Relaxed point defects in ZnS (P63mc)

Each is one defect in a periodic cell, named by the atoms that it adds and removes. Nearby atoms may have rearranged, and its site needn't be the most stable one. Unless it was free, the lattice is the bulk crystal's, which may come from another functional.

Fe in place of one Zn atom (FeS24Zn23, atomic moments summing to 3.7 μB), loosely relaxed in r2SCAN:
48
Lattice="7.6129 0 -6.2449 -3.8065 6.593 -6.2449 3.8065 6.593 6.2449" pbc="T T T"
Zn 3.811 4.399 -9.368
Zn 1.912 7.688 -9.364
S 3.798 4.389 -7.031
S 1.904 7.688 -7.03
S 5.703 7.696 -7.026
Zn 1.9 5.49 -6.245
Zn 5.695 5.499 -6.245
Zn 0.009 8.792 -6.244
Zn 3.801 8.79 -6.238
Zn 7.61 8.786 -6.244
S 3.811 2.198 -3.9
S 7.624 2.197 -3.896
S -1.898 5.496 -3.908
S 1.912 5.502 -3.91
S 5.716 5.496 -3.906
S 0.008 8.793 -3.907
S 3.813 8.794 -3.904
S 7.615 8.795 -3.908
S 5.713 12.086 -3.912
Zn 1.908 1.102 -3.115
Zn 0.009 4.403 -3.13
Zn 3.812 4.398 -3.125
Zn 7.624 4.399 -3.12
Zn -1.89 7.691 -3.114
Zn 1.91 7.695 -3.122
Zn 5.715 7.693 -3.124
Zn 0.006 10.988 -3.122
Zn 3.812 10.991 -3.124
S 1.919 1.083 -0.768
S -0.024 4.396 -0.796
S 3.805 4.396 -0.787
S 7.607 4.393 -0.783
S 1.894 7.681 -0.787
S 5.694 7.685 -0.789
S 9.494 7.701 -0.798
S -0.009 10.983 -0.786
S 3.809 10.98 -0.788
Fe -0.001 2.189 -0.005
Zn 1.896 5.484 -0.004
Zn 5.705 5.492 0.004
Zn 9.51 5.496 -0.004
Zn 3.797 8.784 0
Zn 7.592 8.785 0.004
Zn 1.904 12.067 0
S 1.912 5.494 2.332
S 5.713 5.499 2.342
S 3.812 8.794 2.334
Zn 1.905 7.691 3.111

Fe in place of one Zn atom (FeS24Zn23, charge +2, atomic moments summing to 2.1 μB), relaxed in r2SCAN:
48
Lattice="7.6129 0 -6.2449 -3.8065 6.593 -6.2449 3.8065 6.593 6.2449" pbc="T T T"
Zn 3.801 4.395 -9.359
S 5.697 7.693 -7.05
S 3.794 4.391 -7.022
S 1.897 7.698 -7.039
Zn 3.799 2.207 -6.224
Zn 1.89 5.491 -6.243
Zn 5.674 5.508 -6.238
Zn 3.805 8.802 -6.239
Zn 7.613 8.773 -6.239
Zn 5.726 12.056 -6.24
S 7.607 2.211 -3.968
S 3.804 2.202 -3.893
S -1.901 5.486 -3.897
S 1.898 5.496 -3.905
S 5.705 5.506 -3.912
S -0.001 8.796 -3.914
S 3.807 8.795 -3.913
S 7.624 8.789 -3.898
S 5.715 12.098 -3.916
Zn 5.694 1.09 -3.123
Zn 0.01 4.388 -3.129
Zn 3.807 4.409 -3.121
Zn 7.605 4.418 -3.129
Zn -1.879 7.679 -3.135
Zn 1.905 7.692 -3.129
Zn 5.712 7.701 -3.12
Zn 0.008 10.983 -3.114
Zn 3.806 10.989 -3.13
S 1.868 1.094 -0.763
S -0.021 4.361 -0.758
S 3.801 4.389 -0.785
S 7.612 4.408 -0.797
S 1.897 7.676 -0.789
S 5.724 7.687 -0.788
S 9.558 7.721 -0.767
S 0.006 10.973 -0.779
S 3.803 10.978 -0.791
Fe 0.011 2.198 -0.014
Zn 3.814 2.207 0.003
Zn 1.927 5.499 0.018
Zn 5.707 5.496 0.005
Zn 3.812 8.782 -0.009
Zn 1.911 12.049 0.01
S 1.907 5.492 2.344
S 5.711 5.494 2.34
S 3.81 8.794 2.339
Zn 1.915 7.69 3.107
Zn 5.705 7.683 3.106

Fe in place of one Zn atom (FeS24Zn23, charge +4, atomic moments summing to 2.2 μB), loosely relaxed in r2SCAN:
48
Lattice="7.6129 0 -6.2449 -3.8065 6.593 -6.2449 3.8065 6.593 6.2449" pbc="T T T"
S 3.793 4.391 -7.033
S 1.893 7.698 -7.043
S 5.714 7.679 -7.043
Zn 3.783 2.222 -6.218
Zn 1.907 5.508 -6.237
Zn 5.661 5.497 -6.235
Zn 0.035 8.818 -6.228
Zn 3.8 8.785 -6.249
Zn 5.721 12.063 -6.229
S 7.612 2.206 -3.961
S 3.803 2.209 -3.895
S -1.902 5.488 -3.898
S 1.897 5.497 -3.902
S 5.717 5.485 -3.919
S -0.002 8.8 -3.907
S 3.804 8.789 -3.917
S 7.623 8.787 -3.904
S 5.719 12.092 -3.912
Zn 5.683 1.088 -3.122
Zn 0.009 4.371 -3.141
Zn 3.803 4.408 -3.124
Zn 7.623 4.434 -3.109
Zn -1.874 7.677 -3.122
Zn 1.898 7.693 -3.131
Zn 5.71 7.693 -3.133
Zn 0.001 10.983 -3.109
Zn 3.804 10.988 -3.126
Zn 7.607 10.977 -3.121
S 1.864 1.109 -0.775
S -0.002 4.338 -0.76
S 3.824 4.396 -0.791
S 7.611 4.396 -0.789
S 1.896 7.675 -0.797
S 5.715 7.701 -0.798
S 9.542 7.721 -0.774
S -0.007 10.986 -0.78
S 3.805 11.003 -0.792
Fe -0.001 2.185 0
Zn 1.967 5.506 0.021
Zn 5.71 5.507 0.009
Zn 0.015 8.781 0.011
Zn 3.797 8.785 -0.016
Zn 1.893 12.029 0.032
S 1.913 5.496 2.343
S 5.698 5.495 2.341
S 3.799 8.786 2.321
Zn 1.908 7.689 3.1
Zn 5.701 7.69 3.101

Fe in place of one Zn atom (FeS24Zn23, charge -2, atomic moments summing to 2.1 μB), relaxed in r2SCAN:
48
Lattice="7.6129 0 -6.2449 -3.8065 6.593 -6.2449 3.8065 6.593 6.2449" pbc="T T T"
Zn 3.816 4.414 -9.355
Zn 5.65 7.735 -9.375
S 3.81 4.39 -7.018
S 1.902 7.68 -7.031
S 5.691 7.71 -7.029
Zn -1.902 5.519 -6.262
Zn 1.898 5.483 -6.258
Zn 5.754 5.486 -6.269
Zn -0.028 8.757 -6.258
Zn 3.789 8.801 -6.241
Zn 7.597 8.789 -6.236
S 7.607 2.197 -3.994
S 3.819 2.2 -3.922
S -1.903 5.514 -3.914
S 1.912 5.499 -3.915
S 5.717 5.499 -3.916
S -0.002 8.792 -3.906
S 3.81 8.795 -3.896
S 7.622 8.803 -3.894
S 5.72 12.096 -3.905
Zn 1.929 1.105 -3.091
Zn 5.761 1.136 -3.136
Zn 7.609 4.33 -3.125
Zn -0.005 4.414 -3.095
Zn 3.822 4.391 -3.122
Zn 1.897 7.695 -3.117
Zn 5.717 7.687 -3.115
Zn 9.525 7.687 -3.058
Zn 3.824 11.001 -3.114
S 1.893 1.099 -0.787
S -0.004 4.35 -0.793
S 3.773 4.381 -0.778
S 7.595 4.402 -0.779
S 1.883 7.681 -0.782
S 5.698 7.67 -0.783
S 9.574 7.725 -0.758
S -0.007 10.985 -0.779
S 3.804 10.958 -0.781
Fe 0.051 2.195 -0.052
Zn 1.842 5.468 0.006
Zn 5.678 5.47 0.001
Zn 9.501 5.546 -0.023
Zn 7.652 8.747 -0.027
Zn 3.797 8.764 0.018
S 5.717 5.494 2.343
S 3.818 8.794 2.344
S 1.899 5.499 2.354
Zn 3.805 4.397 3.126

Fe in place of one Zn atom (FeS24Zn23, charge -1, atomic moments summing to 2.8 μB), relaxed in r2SCAN:
48
Lattice="7.6129 0 -6.2449 -3.8065 6.593 -6.2449 3.8065 6.593 6.2449" pbc="T T T"
Zn 3.813 4.406 -9.371
Zn 5.682 7.709 -9.366
S 3.807 4.394 -7.033
S 1.901 7.683 -7.021
S 5.703 7.689 -7.022
Fe 7.605 2.187 -6.255
Zn -1.907 5.525 -6.257
Zn 1.902 5.485 -6.251
Zn 5.741 5.477 -6.256
Zn -0.031 8.763 -6.256
Zn 3.8 8.786 -6.248
Zn 7.606 8.79 -6.248
S 3.815 2.195 -3.911
S 7.619 2.202 -3.912
S -1.896 5.501 -3.912
S 1.912 5.499 -3.912
S 5.721 5.498 -3.904
S 0.002 8.792 -3.904
S 3.81 8.794 -3.906
S 7.621 8.795 -3.909
S 5.711 12.096 -3.906
Zn 1.917 1.104 -3.092
Zn 5.748 1.124 -3.122
Zn 0.002 4.406 -3.092
Zn 3.818 4.391 -3.129
Zn 7.622 4.362 -3.12
Zn 1.902 7.695 -3.122
Zn 5.719 7.692 -3.123
Zn 9.524 7.687 -3.092
Zn 3.814 10.997 -3.122
S 1.889 1.102 -0.784
S -0.003 4.375 -0.784
S 3.799 4.386 -0.789
S 7.604 4.391 -0.774
S 1.898 7.69 -0.784
S 5.7 7.684 -0.786
S 9.517 7.693 -0.783
S -0.005 10.985 -0.786
S 3.8 10.98 -0.785
Zn 1.87 5.473 -0.014
Zn 5.697 5.484 -0.003
Zn 9.506 5.522 -0.014
Zn 3.801 8.784 0.01
Zn 7.634 8.768 -0.014
S 1.903 5.497 2.332
S 5.714 5.496 2.335
S 3.813 8.798 2.333
Zn 3.805 4.399 3.121

Fe in place of one Zn atom (FeS24Zn23, charge +1, atomic moments summing to 4.5 μB), relaxed in r2SCAN:
48
Lattice="7.6129 0 -6.2449 -3.8065 6.593 -6.2449 3.8065 6.593 6.2449" pbc="T T T"
Zn 1.877 7.671 -9.363
S 3.795 4.388 -7.032
S 1.896 7.69 -7.039
S 5.703 7.691 -7.038
Zn 3.769 2.21 -6.225
Fe 7.607 2.194 -6.247
Zn 1.897 5.492 -6.237
Zn 5.666 5.504 -6.235
Zn 0.027 8.815 -6.229
Zn 3.801 8.788 -6.233
Zn 7.612 8.781 -6.238
Zn 5.712 12.047 -6.233
S 3.809 2.205 -3.896
S 7.618 2.199 -3.945
S -1.899 5.49 -3.899
S 1.908 5.501 -3.901
S 5.708 5.499 -3.913
S 0.007 8.795 -3.907
S 3.814 8.792 -3.906
S 7.617 8.793 -3.901
S 5.713 12.085 -3.91
Zn 0.014 4.392 -3.159
Zn 3.809 4.406 -3.121
Zn 7.611 4.436 -3.119
Zn -1.863 7.676 -3.119
Zn 1.915 7.696 -3.123
Zn 5.713 7.697 -3.124
Zn 0.017 10.986 -3.118
Zn 3.809 10.985 -3.124
Zn 7.612 10.986 -3.122
S 1.876 1.113 -0.772
S -0.005 4.362 -0.776
S 3.803 4.398 -0.787
S 7.61 4.391 -0.794
S 1.893 7.679 -0.789
S 5.71 7.682 -0.789
S 9.531 7.704 -0.775
S -0.003 10.978 -0.784
S 3.803 10.996 -0.788
Zn 1.931 5.506 0.022
Zn 5.708 5.492 0.007
Zn 3.803 8.788 -0.021
Zn 1.899 12.047 0.017
S 5.717 5.497 2.342
S 3.81 8.792 2.322
S 1.915 5.491 2.351
Zn 1.909 7.698 3.085
Zn 5.708 7.691 3.087

Fe in place of one Zn atom (FeS24Zn23, charge +3, atomic moments summing to 1.2 μB), loosely relaxed in r2SCAN:
48
Lattice="7.6129 0 -6.2449 -3.8065 6.593 -6.2449 3.8065 6.593 6.2449" pbc="T T T"
S 3.794 4.396 -7.028
S 1.892 7.688 -7.044
S 5.715 7.664 -7.039
Zn 3.756 2.224 -6.225
Fe 7.57 2.191 -6.23
Zn 1.885 5.488 -6.24
Zn 5.687 5.475 -6.242
Zn 0.047 8.831 -6.223
Zn 3.809 8.776 -6.241
Zn 5.721 12.042 -6.233
S 7.621 2.171 -3.977
S 3.8 2.201 -3.901
S -1.906 5.495 -3.874
S 1.908 5.494 -3.901
S 5.722 5.484 -3.922
S 0.015 8.808 -3.907
S 3.809 8.795 -3.913
S 7.62 8.789 -3.898
S 5.708 12.09 -3.914
Zn 0.012 4.382 -3.179
Zn 5.676 1.077 -3.128
Zn 3.814 4.404 -3.13
Zn 7.621 4.436 -3.114
Zn -1.847 7.689 -3.115
Zn 1.917 7.691 -3.128
Zn 5.712 7.691 -3.143
Zn 0.015 10.996 -3.11
Zn 3.802 10.987 -3.122
Zn 7.596 10.982 -3.116
S 0.038 4.296 -0.771
S 3.817 4.396 -0.794
S 7.614 4.39 -0.794
S 1.896 7.676 -0.791
S 5.717 7.682 -0.803
S 9.555 7.714 -0.773
S 0.002 10.977 -0.778
S 3.772 11.016 -0.785
S 1.81 1.174 -0.745
Zn 1.961 5.505 0.017
Zn 5.718 5.499 0.016
Zn 0.006 8.773 0.011
Zn 3.807 8.793 -0.033
Zn 1.871 12.062 0.048
S 1.911 5.493 2.345
S 3.804 8.792 2.315
S 5.714 5.514 2.353
Zn 1.909 7.703 3.088
Zn 5.692 7.707 3.108
